Relaxed structures from a DFT study of these cases:
- an O vacancy near the interface of amorphous Al2O3 on amorphous In3GaZn2O8
- an O vacancy with added 2 F near the interface of amorphous Al2O3 on amorphous In3GaZn2O8

They can include metastable forms and reference structures, such as a clean host or a free molecule. Learned potentials proposed many of the starting structures, and made any amorphous part.

A periodic cell (Al52F2Ga10In30O157Zn20), relaxed in HSE06:
271
Lattice="11 0 0 0 11 0 0 0 26.1985" pbc="T T T"
O 7.535 9.478 0.233
O 0.327 10.069 0.194
In 8.243 3.535 0.381
In 2.574 3.763 0.629
O 5.535 7.19 0.598
Zn 6.926 0.236 0.801
Zn 3.601 0.353 0.761
O 9.239 5.181 1.008
Ga 5.734 5.305 1.025
O 5.987 3.208 1.128
In 3.468 7.473 1.074
O 1.314 7.717 1.128
In 9.377 9.104 1.064
O 3.862 5.232 1.394
In 0.093 6.024 1.398
Zn 0.048 2.449 1.594
O 9.18 2.274 1.707
O 3.26 9.682 1.726
O 3.288 2.056 1.898
Zn 1.325 9.718 1.935
O 1.043 4.002 2.259
O 5.843 0.149 2.42
O 9.427 7.508 2.391
O 0.848 0.822 2.55
O 8.838 10.516 2.566
O 6.518 5.67 2.733
Zn 8.457 5.732 2.704
In 5.344 2.15 2.764
O 3.909 7.27 3.131
Zn 4.102 5.179 3.397
Ga 10.318 0.116 3.465
Ga 2.33 1.563 3.453
Zn 8.861 2.711 3.541
O 0.53 6.517 3.597
O 0.223 9.458 3.602
In 4.246 9.456 3.557
O 7.14 1.976 3.943
O 9.418 4.5 4.005
Ga 10.152 7.75 4.103
O 4.701 3.517 4.178
Zn 2.282 7.113 4.237
O 6.117 8.953 4.175
In 7.242 10.718 4.15
O 3.503 0.36 4.251
In 0.621 4.45 4.299
In 6.405 6.915 4.537
O 9.997 1.459 4.626
O 2.639 5.289 4.81
O 1.744 2.591 4.865
O 8.494 7.149 4.987
O 2.906 8.7 5.186
Zn 1.146 9.489 5.353
In 6.301 2.881 5.626
O 8.745 10.163 5.635
O 6.826 4.986 5.659
O 10.77 8.13 5.871
Zn 4.31 0.541 5.99
O 6.331 0.53 5.991
In 8.918 4.987 6.037
In 3.114 3.897 6.176
O 5.191 6.977 6.243
O 0.054 4.858 6.27
In 9.126 1.03 6.511
Zn 1.149 1.603 6.514
O 4.491 2.404 6.601
O 8.111 2.952 6.758
O 1.147 10.658 6.832
In 8.809 8.413 6.86
Zn 0.306 6.584 7.026
In 3.825 8.221 7.061
Zn 5.862 5.5 7.29
O 10.598 1.949 7.54
O 4.296 10.29 7.5
O 9.277 6.435 7.608
O 2.091 2.889 7.714
O 1.685 7.759 7.806
In 6.395 10.811 8.011
O 4.172 4.746 8.053
O 7.157 8.813 8.099
Ga 0.842 9.454 8.164
O 8.324 0.57 8.44
In 3.969 2.59 8.684
O 10.131 9.13 8.818
O 5.92 1.746 8.926
In 7.796 2.783 8.864
O 6.822 4.854 8.921
In 0.339 3.026 9.092
O 4.137 8.017 9.142
Zn 8.647 5.638 9.262
In 3.753 10.152 9.586
O 9.449 3.892 9.688
Zn 2.313 7.406 9.737
O 1.716 9.729 9.764
O 3.144 1.141 9.951
In 4.886 5.271 9.999
In 6.737 8.302 10.058
In 9.247 0.055 10.241
O 5.701 10.155 10.199
O 10.756 1.411 10.445
O 1.74 3.747 10.41
Ga 10.289 8.085 10.413
O 8.637 7.193 10.487
O 0.624 6.865 10.616
Zn 1.378 0.431 10.7
O 4.567 3.33 10.686
O 7.924 1.802 10.881
Zn 5.948 1.92 10.959
O 3.265 6.245 11.083
O 6.067 6.603 11.13
F 7.876 9.846 11.253
Ga 2.928 2.745 11.513
O 10.355 9.544 11.588
In 9.282 2.942 11.891
In 1.424 5.293 11.89
F 3.393 9.392 11.911
Zn 7.98 6.369 12.199
Zn 5.848 10.415 12.236
O 2.085 1.27 12.313
In 4.477 7.35 12.343
O 10.784 4.089 12.537
O 5.371 1.171 12.63
O 7.947 4.532 12.691
O 2.857 4.032 12.84
O 5.968 8.651 12.827
Ga 9.973 9.002 13.31
O 10.062 1.432 13.363
O 8.609 7.729 13.464
Ga 0.88 1.419 13.652
In 2.413 9.381 13.771
O 0.612 8.325 13.865
O 3.398 7.546 14.021
O 0.965 5.631 14.111
O 5.582 3.652 14.235
Ga 5.962 1.746 14.266
Al 7.307 4.103 14.264
Al 0.014 4.19 14.268
Zn 3.77 4.238 14.434
O 7.72 2.377 14.497
In 7.088 8.689 14.582
O 1.387 10.937 14.617
O 6.496 10.69 14.724
O 1.014 2.846 14.791
O 9.461 9.955 14.836
Al 0.729 7.034 15.055
In 9.18 1.085 15.266
O 9.623 4.4 15.343
O 7.282 5.556 15.377
O 3.101 9.362 15.781
O 4.064 5.752 15.881
O 10.156 7.225 15.893
Al 3.663 7.61 15.883
O 5.648 7.667 15.917
O 5.292 1.541 16.047
Al 8.948 5.916 16.018
O 3.061 3.511 16.304
O 1.944 6.886 16.286
Al 9.765 8.963 16.305
Al 1.862 10.51 16.329
Al 6.242 0.087 16.418
Al 5.769 5.843 16.405
Al 1.265 2.625 16.574
O 8.059 8.518 16.592
O 10.445 2.046 16.742
Al 2.424 5.187 16.718
O 7.931 0.386 16.881
O 2.112 1.13 16.91
O 0.304 9.7 16.948
Al 4.577 2.856 17.005
O 0.728 4.329 17.058
Al 9.806 3.638 17.278
O 5.732 4.192 17.265
O 5.52 9.824 17.397
Al 6.547 8.262 17.487
O 8.893 5.211 17.64
O 8.06 2.912 17.792
O 3.887 7.738 17.877
O 6.626 6.426 17.954
Al 7.272 4.459 18.131
O 2.602 10.248 18.237
Al 4.1 9.397 18.34
Al 7.951 1.284 18.387
O 4.201 2.057 18.506
O 2.587 5.306 18.471
Al 2.553 1.136 18.743
Al 0.836 9.631 18.689
O 1.453 2.591 18.789
Al 2.708 6.973 18.951
O 10.226 3.53 19.129
Al 1.107 4.395 19.059
O 6.471 0.647 19.151
O 1.333 8.019 19.176
O 6.819 8.558 19.246
O 10.156 9.125 19.287
O 9.337 0.938 19.415
O 0.059 5.791 19.441
O 0.795 0.237 19.543
Al 10.894 1.893 19.505
Al 7.208 6.829 19.694
O 7.474 4.767 19.879
Al 9.44 5.067 19.887
Al 10.657 7.465 19.908
Al 5.072 1.571 19.992
O 8.921 6.834 20.016
O 4.528 9.392 20.133
Al 6.371 10.02 20.279
Al 9.476 10.39 20.267
O 3.338 0.9 20.43
O 3.425 6.817 20.555
O 1.829 4.344 20.897
O 5.923 6.428 20.873
O 5.902 2.866 20.982
O 7.962 10.241 21.057
O 0.445 1.935 21.252
Al 6.128 4.671 21.316
Al 4.819 7.801 21.291
Al 0.948 0.225 21.447
O 5.568 0.396 21.381
O 2.054 9.847 21.543
Al 3.777 10.491 21.486
O 9.819 4.669 21.592
Al 2.929 5.528 21.637
O 0.125 7.464 21.622
O 10.404 10.446 21.736
O 6.152 8.828 21.961
Al 1.357 3.13 22.075
O 4.346 4.607 22.211
Al 6.501 1.71 22.305
Al 1.674 8.181 22.378
Al 0.084 5.782 22.489
O 3.607 8.316 22.571
Al 7.536 9.613 22.644
O 8.156 2.322 22.686
O 7.164 4.879 22.828
O 1.863 6.334 22.789
O 2.737 2.447 23.011
Al 8.812 4.138 22.954
O 0.605 4.073 23.314
O 3.961 10.946 23.286
O 0.997 0.444 23.427
Al 10.428 10.025 23.423
Al 4.128 3.419 23.505
O 8.953 8.931 23.46
O 7.01 0.112 23.555
O 5.565 2.399 23.686
O 9.781 5.909 23.733
Al 2.628 0.885 23.87
O 0.715 8.828 23.853
O 4.978 6.472 24.076
Al 6.52 5.786 24.223
Al 4.108 7.934 24.199
Al 8.535 1.541 24.252
Al 5.393 10.828 24.33
Al 9.214 7.402 24.391
O 9.812 0.345 24.557
O 9.324 3.384 24.59
O 7.52 7.14 24.822
O 5.346 9.126 24.803
Al 0.057 3.848 24.946
Al 0.513 0.61 25.344
O 3.994 3.402 25.289
O 2.781 8.06 25.335
O 2.329 0.624 25.544
O 7.444 1.807 25.64
Al 5.667 2.589 25.582
O 6.576 4.647 25.577
Al 0.979 8.416 25.609
O 5.173 0.773 25.821
O 0.434 2.33 25.84
O 10.222 7.783 25.781
Al 6.507 8.228 25.799
O 1.003 4.938 25.959
